Relaxed surfaces of YNi4Ga (Cmmm)

Miller indices refer to the conventional cell with roughly a = 5.0 Å, b = 8.3 Å, c = 4.0 Å. A slab's termination, or an adsorbate's site, needn't be the most stable one. Unless it was free, the lattice is the bulk crystal's, which may come from another functional.

A (010) slab (2 Ga, 8 Ni and 2 Y atoms), relaxed in RPBE with the first 6 atoms held:
12
Lattice="4.0584 0 0 0 5.0549 0 0 0 22.4127" pbc="T T F"
Ga 2.029 2.527 6.395
Y 0 0 6.6
Ni 0 2.527 7.818
Ni 2.029 1.264 8.54
Ni 2.029 3.791 8.54
Ni 0 0 9.232
Ga 2.029 0 10.711
Y 0 2.527 10.68
Ni 0 0 12.427
Ni 2.029 1.319 12.699
Ni 2.029 3.736 12.699
Ni 0 2.527 13.27

A (010) slab (2 Ga, 8 Ni and 2 Y atoms), relaxed in RPBE with the first 6 atoms held:
12
Lattice="4.0584 0 0 0 5.0549 0 0 0 22.4127" pbc="T T F"
Ni 0 2.527 6.647
Ni 2.029 1.317 7.232
Ni 2.029 3.738 7.232
Ni 0 0 7.497
Ga 2.029 0 9.232
Y 0 2.527 9.232
Ni 0 0 10.672
Ni 2.029 1.241 11.421
Ni 2.029 3.814 11.421
Ni 0 2.527 12.103
Y 0 0 13.325
Ga 2.029 2.527 13.536

A (010) slab with H added as an adsorbate (4 Ga, 1 H, 16 Ni and 4 Y atoms), relaxed in RPBE with the first 12 atoms held:
25
Lattice="4.0584 5.0549 0 -4.0584 5.0549 0 0 0 22.4127" pbc="T T F"
Ga -2.029 2.527 6.395
Ga 2.029 2.527 6.395
Y 0 0 6.6
Y 0 5.055 6.6
Ni 0 2.527 7.818
Ni 0 7.582 7.818
Ni -2.029 3.791 8.54
Ni 2.029 3.791 8.54
Ni -2.029 6.319 8.54
Ni 2.029 6.319 8.54
Ni 0 0 9.232
Ni 0 5.055 9.232
Y -0.013 2.527 10.688
Ga 2.027 5.035 10.716
Ga -2.031 5.074 10.716
Y 0.01 7.582 10.679
Ni 4.038 5.041 12.362
Ni -0.02 5.069 12.362
Ni -2.036 3.733 12.686
Ni 2.023 6.377 12.686
Ni 2.021 3.757 12.76
Ni -2.037 6.353 12.76
Ni -0.031 2.527 13.301
Ni 0.018 7.582 13.276
H 1.576 2.527 13.859

A (010) slab with H added as an adsorbate (4 Ga, 1 H, 16 Ni and 4 Y atoms), relaxed in RPBE with the first 12 atoms held:
25
Lattice="4.0584 5.0549 0 -4.0584 5.0549 0 0 0 22.4127" pbc="T T F"
Ga -2.029 2.527 6.395
Ga 2.029 2.527 6.395
Y 0 0 6.6
Y 0 5.055 6.6
Ni 0 2.527 7.818
Ni 0 7.582 7.818
Ni -2.029 3.791 8.54
Ni 2.029 3.791 8.54
Ni -2.029 6.319 8.54
Ni 2.029 6.319 8.54
Ni 0 0 9.232
Ni 0 5.055 9.232
Y -0.007 2.527 10.692
Ga 2.029 5.046 10.712
Ga -2.029 5.063 10.713
Y 0.007 7.582 10.692
Ni 0 0 12.358
Ni 0 5.055 12.358
Ni -2.029 3.726 12.69
Ni 2.029 6.384 12.69
Ni 2.029 3.768 12.75
Ni -2.029 6.341 12.751
Ni 0.003 2.528 13.306
Ni -0.003 7.582 13.306
H 2.029 2.527 13.858

A (010) slab with N added as an adsorbate (4 Ga, 1 N, 16 Ni and 4 Y atoms), relaxed in RPBE with the first 12 atoms held:
25
Lattice="4.0584 5.0549 0 -4.0584 5.0549 0 0 0 22.4127" pbc="T T F"
Ni 0 2.527 6.647
Ni 0 7.582 6.647
Ni -2.029 3.738 7.232
Ni 2.029 3.738 7.232
Ni -2.029 6.372 7.232
Ni 2.029 6.372 7.232
Ni 0 0 7.497
Ni 0 5.055 7.497
Y 0 2.527 9.232
Ga -2.029 5.055 9.232
Ga 2.029 5.055 9.232
Y 0 7.582 9.232
Ni 0 5.04 10.765
Ni 0.001 10.094 10.766
Ni 2.029 3.733 11.325
Ni -2.028 3.777 11.343
Ni 2.03 6.279 11.389
Ni -2.028 6.27 11.459
Ni -0.008 2.473 12.08
Ni 0.01 7.528 12.078
Ga -2.029 2.652 13.467
Y 3.892 4.983 13.55
Y 0.17 4.983 13.552
Ga -2.027 7.541 13.623
N 2.031 4.263 14.39

A (010) slab with N added as an adsorbate (4 Ga, 1 N, 16 Ni and 4 Y atoms), relaxed in RPBE with the first 12 atoms held:
25
Lattice="4.0584 5.0549 0 -4.0584 5.0549 0 0 0 22.4127" pbc="T T F"
Ga -2.029 2.527 6.395
Ga 2.029 2.527 6.395
Y 0 0 6.6
Y 0 5.055 6.6
Ni 0 2.527 7.818
Ni 0 7.582 7.818
Ni -2.029 3.791 8.54
Ni 2.029 3.791 8.54
Ni -2.029 6.319 8.54
Ni 2.029 6.319 8.54
Ni 0 0 9.232
Ni 0 5.055 9.232
Y -0.022 2.527 10.713
Ga -2.029 5.025 10.673
Ga 2.029 5.085 10.673
Y 0.022 7.582 10.713
Ni 0 0 12.265
Ni 0 5.055 12.265
Ni -2.029 3.696 12.719
Ni 2.029 6.413 12.719
Ni 2.029 3.937 12.783
Ni -2.029 6.173 12.783
Ni 0.137 2.527 13.464
Ni -0.137 7.582 13.464
N 2.029 2.527 13.854
